Relaxed surfaces of CoNiBe2 (Fm-3m)

Miller indices refer to the conventional cell with roughly a = 5.2 Å. A slab's termination, or an adsorbate's site, needn't be the most stable one. Unless it was free, the lattice is the bulk crystal's, which may come from another functional.

A (110) slab (14 Be, 7 Co and 7 Ni atoms), relaxed in r2SCAN:
28
Lattice="3.6408 0 0 0 5.1488 0 0 0 24.9423" pbc="T T F"
Be 1.82 1.271 7.036
Ni 0 2.574 7.044
Be 1.82 3.878 7.036
Co 0 0 7.054
Ni 1.82 0 8.846
Be 0 1.279 8.835
Co 1.82 2.574 8.817
Be 0 3.869 8.835
Be 1.82 1.292 10.649
Ni 0 2.574 10.647
Be 1.82 3.857 10.649
Co 0 0 10.658
Ni 1.82 0 12.471
Be 0 1.29 12.471
Co 1.82 2.574 12.471
Be 0 3.859 12.471
Co 0 0 14.284
Be 1.82 1.292 14.294
Ni 0 2.574 14.295
Be 1.82 3.857 14.294
Ni 1.82 0 16.097
Be 0 1.279 16.108
Co 1.82 2.574 16.125
Be 0 3.869 16.108
Co 0 0 17.888
Be 1.82 1.271 17.906
Ni 0 2.574 17.899
Be 1.82 3.878 17.906

A (100) slab (12 Be, 6 Co and 6 Ni atoms), relaxed in r2SCAN with the first 8 atoms held:
24
Lattice="3.6408 0 0 0 3.6408 0 0 0 28.1793" pbc="T T F"
Be 1.82 0 12.159
Be 0 1.82 12.159
Ni 0 0 13.446
Co 1.82 1.82 13.446
Be 1.82 0 14.733
Be 0 1.82 14.733
Co 0 0 16.02
Ni 1.82 1.82 16.02
Be 1.82 0 7.15
Be 0 1.82 7.15
Co 1.82 1.82 8.25
Ni 0 0 8.273
Be 1.82 0 9.588
Be 0 1.82 9.588
Co 0 0 10.871
Ni 1.82 1.82 10.865
Be 1.82 0 17.296
Be 0 1.82 17.296
Ni 0 0 18.578
Co 1.82 1.82 18.578
Be 1.82 0 19.864
Be 0 1.82 19.864
Co 0 0 21.098
Ni 1.82 1.82 21.096

A (210) slab (36 Be, 18 Co and 18 Ni atoms), relaxed in r2SCAN:
72
Lattice="5.1488 0 0 0 11.5131 0 0 0 24.3818" pbc="T T F"
Co 0 0.041 7.157
Ni 2.574 0.025 7.151
Be 1.288 3.904 7.717
Be 3.861 3.904 7.717
Be 1.254 9.836 7.661
Be 3.894 9.836 7.661
Ni 0 2.24 8.127
Co 2.574 2.231 8.121
Co 0 8.108 8.219
Ni 2.574 8.111 8.209
Be 1.274 6.316 8.688
Be 3.875 6.316 8.688
Be 1.271 0.555 8.823
Be 3.878 0.555 8.823
Co 0 4.627 9.248
Ni 2.574 4.621 9.26
Ni 0 10.362 9.387
Co 2.574 10.362 9.352
Be 1.298 2.861 9.827
Be 3.851 2.861 9.827
Be 1.277 8.632 9.921
Be 3.871 8.632 9.921
Co 2.574 6.889 10.425
Co 0 1.151 10.506
Ni 2.574 1.152 10.494
Ni 0 6.893 10.451
Be 1.295 5.174 11.013
Be 3.854 5.174 11.013
Be 1.292 10.943 11.086
Be 3.857 10.943 11.086
Ni 0 3.449 11.569
Co 2.574 3.443 11.581
Co 0 9.212 11.647
Ni 2.574 9.209 11.634
Be 1.288 1.727 12.191
Be 3.861 1.727 12.191
Be 1.296 7.484 12.191
Be 3.853 7.484 12.191
Co 0 5.755 12.735
Ni 2.574 5.758 12.748
Ni 0 0.005 12.813
Co 2.574 0.01 12.8
Be 1.292 4.024 13.296
Be 3.857 4.024 13.296
Be 1.295 9.793 13.368
Be 3.854 9.793 13.368
Co 0 2.303 13.876
Ni 2.574 2.302 13.887
Ni 0 8.074 13.931
Co 2.574 8.078 13.957
Be 1.277 6.335 14.461
Be 3.871 6.335 14.461
Be 1.298 0.593 14.555
Be 3.851 0.593 14.555
Ni 0 4.605 14.995
Co 2.574 4.605 15.029
Co 0 10.34 15.134
Ni 2.574 10.346 15.122
Be 1.271 2.899 15.559
Be 3.878 2.899 15.559
Be 1.274 8.651 15.693
Be 3.875 8.651 15.693
Co 0 6.859 16.163
Ni 2.574 6.856 16.173
Ni 0 1.213 16.255
Co 2.574 1.223 16.261
Be 1.254 5.131 16.721
Be 3.894 5.131 16.721
Be 1.288 11.063 16.664
Be 3.861 11.063 16.664
Co 0 3.413 17.225
Ni 2.574 3.429 17.231

A (331) slab (36 Be, 18 Co and 18 Ni atoms), relaxed in r2SCAN:
72
Lattice="7.2816 0 0 1.8204 7.9349 0 0 0 24.651" pbc="T T F"
Ni 3.644 2.467 7.157
Be 1.826 1.191 7.445
Be 5.458 1.188 7.448
Co 3.64 0.017 7.639
Co 1.822 7.911 7.675
Be 3.659 6.702 7.932
Be 7.263 6.702 7.929
Ni 1.816 5.437 8.205
Ni 5.463 5.435 8.199
Be 3.642 4.232 8.521
Be 7.278 4.168 8.485
Co 1.841 2.945 8.75
Co 5.44 2.943 8.749
Be 7.281 1.721 9
Be 3.64 1.641 9.122
Ni 1.803 0.42 9.419
Ni 5.478 0.416 9.421
Be 1.818 7.087 9.685
Be 5.463 7.11 9.663
Co 7.28 5.842 9.955
Co 3.641 5.855 9.968
Be 5.461 4.588 10.249
Be 1.82 4.594 10.257
Ni 7.282 3.34 10.534
Ni 3.64 3.347 10.571
Be 1.824 2.107 10.839
Be 5.458 2.108 10.835
Co 7.28 0.851 11.131
Co 3.642 0.841 11.154
Be 3.636 7.516 11.457
Be 7.286 7.502 11.462
Ni 1.818 6.259 11.74
Ni 5.463 6.259 11.731
Be 3.641 5.016 12.023
Be 7.281 5.003 12.027
Co 1.819 3.758 12.328
Co 5.463 3.759 12.323
Be 3.64 2.502 12.628
Be 7.282 2.514 12.624
Ni 1.818 1.259 12.92
Ni 5.464 1.259 12.911
Be 3.645 0.001 13.194
Be 7.278 0.016 13.189
Co 3.64 6.677 13.497
Co 7.283 6.666 13.52
Be 1.824 5.409 13.816
Be 5.458 5.411 13.812
Ni 3.641 4.17 14.08
Ni 7.281 4.178 14.117
Be 1.82 2.929 14.402
Be 5.461 2.924 14.394
Co 3.64 1.662 14.683
Co 7.283 1.676 14.696
Be 1.819 0.408 14.988
Be 5.464 0.43 14.966
Ni 1.804 7.101 15.23
Ni 5.479 7.097 15.232
Be 3.642 5.876 15.529
Be 7.282 5.796 15.652
Co 1.842 4.574 15.902
Co 5.441 4.572 15.901
Be 3.64 3.285 16.13
Be 7.285 3.349 16.166
Ni 5.466 2.08 16.446
Ni 1.818 2.082 16.452
Be 3.623 0.815 16.719
Be 7.3 0.815 16.722
Co 3.641 7.5 17.012
Co 7.28 7.541 16.976
Be 1.824 6.329 17.203
Be 5.456 6.326 17.206
Ni 3.637 5.051 17.494
